Relaxed structures: Fm-3m NdSe(100) on Pmn21 Ag3PS4(100)

5 cells of NdSe(100) on 2 of Ag3PS4(100), with [031] along [01-1]; the film is strained by +2.9% and −2.6% in the plane and +0.2% along its normal. The learned potential PET-MAD placed the film on the substrate, for up to three pairs of terminations. DFT then relaxed up to 6 Å on each side of the interface, with the rest of the substrate held and the rest of the film rigid, and the same atoms of each slab alone.

The interface (36 Ag, 20 Nd, 12 P, 48 S and 20 Se atoms), relaxed in r2SCAN+rVV10:
136
Lattice="6.4887 6.8547 0 -6.4887 6.8547 0 0 0 48" pbc="T T F"
S -4.183 4.721 7.096
S 2.306 4.721 7.096
Ag -3.85 9.336 7.71
Ag 2.639 9.336 7.71
S -1.231 5.432 8.428
S -1.231 12.287 8.428
P -3.252 5.496 8.718
P 3.236 5.496 8.718
S -4.103 7.39 8.977
S 2.385 7.39 8.977
Ag -0.203 0.552 9.396
Ag -0.203 7.407 9.396
S -3.801 4.559 10.501
S 2.688 4.559 10.501
Ag -2.941 8.976 10.559
Ag 3.548 8.976 10.559
Ag 0.139 4.883 10.669
Ag 0.138 11.738 10.669
S -0.501 2.406 10.984
S -0.501 9.261 10.984
P 0.167 1.339 12.637
Ag -3.265 5.852 12.637
Ag 3.223 5.852 12.637
S -0.699 6.331 12.637
S 5.789 6.331 12.637
S -4.282 8.176 12.637
P 0.167 8.193 12.637
S 2.207 8.176 12.637
S -0.468 2.363 14.312
Ag 0.337 4.81 14.324
S -0.468 9.218 14.312
Ag 0.337 11.664 14.324
S -3.712 4.492 14.741
S 2.776 4.492 14.741
Ag -2.907 8.9 14.729
Ag 3.581 8.9 14.729
Ag -0.021 1.003 16.416
P -3.078 5.516 16.416
S -1.038 5.533 16.416
P 3.411 5.516 16.416
S -3.943 7.378 16.416
S 2.545 7.378 16.416
Ag -0.021 7.857 16.416
S -1.038 12.388 16.416
S -3.712 4.492 18.091
S 2.776 4.492 18.091
Ag -2.907 8.9 18.103
Ag 3.581 8.9 18.103
S -0.468 2.363 18.519
Ag 0.337 4.81 18.508
S -0.468 9.218 18.519
Ag 0.337 11.664 18.508
P 0.167 1.339 20.195
Ag -3.265 5.852 20.195
Ag 3.223 5.852 20.195
S -0.699 6.331 20.195
S 5.789 6.331 20.195
S -4.282 8.176 20.195
P 0.167 8.193 20.195
S 2.207 8.176 20.195
S -0.468 2.363 21.869
Ag 0.337 4.81 21.881
S -0.468 9.218 21.869
Ag 0.337 11.664 21.881
S -3.712 4.492 22.298
S 2.776 4.492 22.298
Ag -2.907 8.9 22.286
Ag 3.581 8.9 22.286
Ag 0.263 0.604 23.601
Ag 0.203 7.508 23.648
P 3.396 5.436 24.009
S -0.997 5.35 24.119
P -3.074 5.446 24.062
S 2.723 7.405 24.105
S -1.037 12.163 24.085
S -3.699 7.432 24.163
S 2.565 4.349 25.504
S -3.852 4.549 25.72
Ag 3.758 9.204 25.752
Ag -2.339 8.616 25.95
S -0.342 1.562 26.041
Ag -0.317 4.119 26.223
S 0.219 8.71 26.354
Ag -0.63 11.089 26.372
Ag 1.582 6.291 26.766
P -0.528 0.642 27.896
S 4.68 5.904 27.889
S -2.897 9.58 28.28
Ag -2.548 4.335 28.375
Ag 1.339 3.569 28.505
S -0.3 5.493 28.521
P 0.199 8.813 28.515
Ag 1.316 11.04 28.627
S -5.242 6.774 28.686
S 1.994 7.732 28.956
S -1.134 2.157 29.151
Nd -2.301 7.285 29.62
Nd -1.382 11.009 30.302
Nd 1.193 5.695 31.007
Nd 2.757 9.546 30.956
Nd 0.22 1.145 31.341
Se -3.827 9.66 31.54
Se 3.979 6.665 31.581
Se -0.187 8.265 31.603
Se 1.218 12.059 31.65
Se -1.168 4 31.688
Se 0.082 1.252 34.42
Se 1.354 5.405 34.373
Se 2.665 9.463 34.369
Nd -1.249 4.043 34.526
Nd 3.967 6.728 34.512
Se -2.551 6.761 34.472
Nd 0.025 8.14 34.524
Nd -3.816 9.512 34.5
Se -1.24 10.869 34.481
Nd 1.378 12.185 34.516
Se -1.237 4.029 37.448
Se 3.954 6.771 37.448
Se 0.061 8.142 37.448
Se -3.833 9.513 37.448
Se 1.358 12.255 37.448
Nd 0.059 1.289 37.488
Nd 1.357 5.402 37.488
Nd -2.536 6.773 37.488
Nd 2.655 9.515 37.488
Nd -1.239 10.886 37.488
Nd -1.236 4.034 40.36
Nd 3.955 6.776 40.36
Nd 0.061 8.147 40.36
Nd -3.832 9.518 40.36
Nd 1.359 12.26 40.36
Se 0.063 1.291 40.681
Se 1.361 5.403 40.681
Se -2.533 6.774 40.681
Se 2.658 9.516 40.681
Se -1.235 10.887 40.681

The strained slab of Fm-3m NdSe(100) alone (20 Nd and 20 Se atoms), relaxed in r2SCAN+rVV10:
40
Lattice="6.4887 6.8547 0 -6.4887 6.8547 0 0 0 23.04" pbc="T T F"
Se -1.11 4.072 6.907
Se -5.003 5.443 6.907
Se 4.081 6.814 6.908
Se 0.188 8.185 6.908
Se -3.705 9.556 6.907
Nd 0.189 1.33 7.265
Nd 1.486 5.442 7.266
Nd -2.407 6.814 7.265
Nd 2.784 9.556 7.266
Nd -1.11 10.927 7.266
Nd -1.111 4.067 9.969
Nd -5.004 5.438 9.969
Nd 4.08 6.808 9.97
Nd 0.187 8.179 9.97
Nd -3.706 9.551 9.969
Se 0.187 1.325 10.12
Se 1.485 5.438 10.12
Se -2.409 6.809 10.12
Se 2.782 9.551 10.12
Se -1.111 10.921 10.12
Se -1.11 4.06 13.015
Se -5.003 5.431 13.015
Se 4.081 6.802 13.015
Se 0.188 8.173 13.015
Se -3.705 9.544 13.015
Nd 0.187 1.32 13.055
Nd 1.484 5.432 13.055
Nd -2.409 6.803 13.055
Nd 2.782 9.545 13.055
Nd -1.111 10.916 13.055
Nd -1.109 4.064 15.928
Nd -5.002 5.435 15.928
Nd 4.082 6.806 15.928
Nd 0.189 8.177 15.928
Nd -3.704 9.548 15.928
Se 0.19 1.321 16.248
Se 1.488 5.434 16.248
Se -2.405 6.805 16.248
Se 2.786 9.547 16.248
Se -1.107 10.918 16.248
